Relaxed structures from a DFT study of Ti on Hf's site in HfZrO4 (Pc); polar orthorhombic phase, Hf and Zr in alternate (001) planes

They can include metastable forms, forms that only their symmetry keeps from distorting, and reference structures, such as a clean host or a free molecule. Many lattices were held, and may come from another functional. Learned potentials proposed many of the starting structures, and made any amorphous part.

A supercell with the defect (23 Hf, 96 O, 1 Ti and 24 Zr atoms, charge -1, net moment 1 μB), relaxed in HSE06:
144
Lattice="-5.2731 -10.1022 5.0861 -5.25 5.0511 -10.1482 5.2808 -5.0511 -10.1641" pbc="T T T"
Zr -0.132 -1.183 -17.767
O -1.385 -4.887 -16.476
O -1.391 0.182 -16.486
O -0.703 -2.199 -15.952
Ti -2.376 -6.258 -15.161
Hf 0.175 -3.895 -15.232
Hf -2.428 -1.178 -15.219
O -3.831 -5.25 -13.964
O -3.807 -0.173 -13.962
O -1.173 0.18 -13.964
O -1.181 -4.847 -13.939
O -4.553 -7.938 -13.396
O -1.912 -7.218 -13.431
O -4.538 -2.871 -13.427
O 0.715 -2.872 -13.43
O -1.918 -2.176 -13.422
Zr -2.766 -8.906 -12.683
Zr -5.393 -6.226 -12.695
Zr -0.151 -6.229 -12.698
Zr -2.775 -3.9 -12.715
Zr 2.488 -3.866 -12.692
Zr -0.143 -1.193 -12.687
Zr -2.773 1.185 -12.68
O -4.033 -10.282 -11.404
O -1.402 -9.925 -11.41
O -4.028 -5.234 -11.404
O 1.229 -5.232 -11.415
O -1.401 -4.87 -11.402
O 3.864 -4.869 -11.419
O -4.037 -0.181 -11.407
O -1.408 0.176 -11.407
O -3.337 -7.906 -10.865
O -0.713 -7.254 -10.883
O -5.972 -7.246 -10.864
O -3.339 -2.857 -10.876
O 1.917 -2.853 -10.882
O -5.973 -2.199 -10.881
O -0.706 -2.197 -10.868
O -3.345 2.197 -10.872
Hf -2.443 -11.286 -10.145
Hf -5.072 -8.921 -10.145
Hf 0.198 -8.922 -10.147
Hf -2.435 -6.228 -10.143
Hf 2.832 -6.23 -10.146
Hf -5.066 -3.869 -10.14
Hf 0.192 -3.879 -10.149
Hf -2.446 -1.187 -10.146
Hf -5.075 1.172 -10.137
O -3.816 -10.282 -8.883
O -1.179 -9.926 -8.887
O -3.807 -5.231 -8.883
O 1.455 -5.223 -8.891
O -6.432 -4.883 -8.882
O -1.176 -4.879 -8.882
O 4.086 -4.873 -8.896
O -3.814 -0.174 -8.885
O -6.45 0.176 -8.877
O -1.182 0.175 -8.886
O 0.718 -7.914 -8.364
O 3.347 -7.236 -8.351
O 0.716 -2.868 -8.351
O -7.18 -2.191 -8.381
O -1.927 -12.285 -8.349
O -4.552 -7.922 -8.346
O -7.185 -7.236 -8.339
O -1.918 -7.235 -8.347
O -4.544 -2.869 -8.347
O -1.915 -2.182 -8.347
O -4.549 2.185 -8.348
Zr -0.134 -11.278 -7.597
Zr -2.779 -8.921 -7.606
Zr 2.494 -8.946 -7.582
Zr -5.413 -6.237 -7.602
Zr -0.139 -6.248 -7.599
Zr -2.779 -3.865 -7.603
Zr 2.492 -3.862 -7.612
Zr -8.047 -3.825 -7.55
Zr -5.437 -1.193 -7.575
Zr -0.143 -1.183 -7.609
Zr -2.784 1.181 -7.603
O 1.189 -10.234 -6.375
O -4.05 -10.282 -6.327
O -1.427 -9.926 -6.332
O -9.31 -5.233 -6.307
O -4.044 -5.229 -6.33
O 1.225 -5.224 -6.334
O -6.678 -4.892 -6.323
O -1.408 -4.87 -6.328
O -4.036 -0.187 -6.327
O -1.405 0.179 -6.332
O -0.73 -12.294 -5.792
O -3.354 -7.903 -5.796
O 1.914 -7.889 -5.799
O -5.988 -7.258 -5.79
O -0.717 -7.257 -5.799
O -3.345 -2.854 -5.791
O -8.633 -2.836 -5.804
O 1.919 -2.847 -5.799
O -5.994 -2.237 -5.833
O -0.717 -2.197 -5.799
O -3.357 2.193 -5.796
Hf 0.21 -13.948 -5.069
Hf -2.454 -11.279 -5.069
Hf -5.086 -8.928 -5.064
Hf 0.201 -8.949 -5.076
Hf -7.717 -6.231 -5.057
Hf -2.445 -6.23 -5.069
Hf -5.091 -3.866 -5.07
Hf 0.188 -3.87 -5.071
Hf -2.447 -1.175 -5.069
O -3.83 -10.282 -3.803
O -1.204 -9.917 -3.814
O -9.08 -5.226 -3.793
O -3.821 -5.233 -3.806
O -6.455 -4.873 -3.801
O -1.187 -4.874 -3.812
O -3.83 -0.181 -3.81
O -1.192 0.177 -3.811
O -1.927 -12.279 -3.272
O -4.56 -7.922 -3.27
O -7.191 -7.236 -3.263
O -1.927 -7.229 -3.271
O -4.562 -2.866 -3.276
O 0.705 -2.865 -3.273
O -1.925 -2.178 -3.273
Zr -2.785 -8.917 -2.529
Zr -5.421 -6.237 -2.523
Zr -0.148 -6.244 -2.536
Zr -2.789 -3.862 -2.533
Zr -0.15 -1.175 -2.525
O -1.411 -9.916 -1.256
O -4.051 -5.226 -1.255
O -1.414 -4.867 -1.258
O -4.043 -10.282 -1.245
O -3.362 -7.897 -0.73
O -5.992 -7.254 -0.715
O -3.356 -2.85 -0.726
O -0.723 -2.2 -0.718
Hf -2.447 -11.268 0.019
Hf -5.08 -8.922 0.021
Hf -2.453 -6.224 0
O -3.825 -10.267 1.286
O -3.824 -5.229 1.259
O -4.573 -7.911 1.802
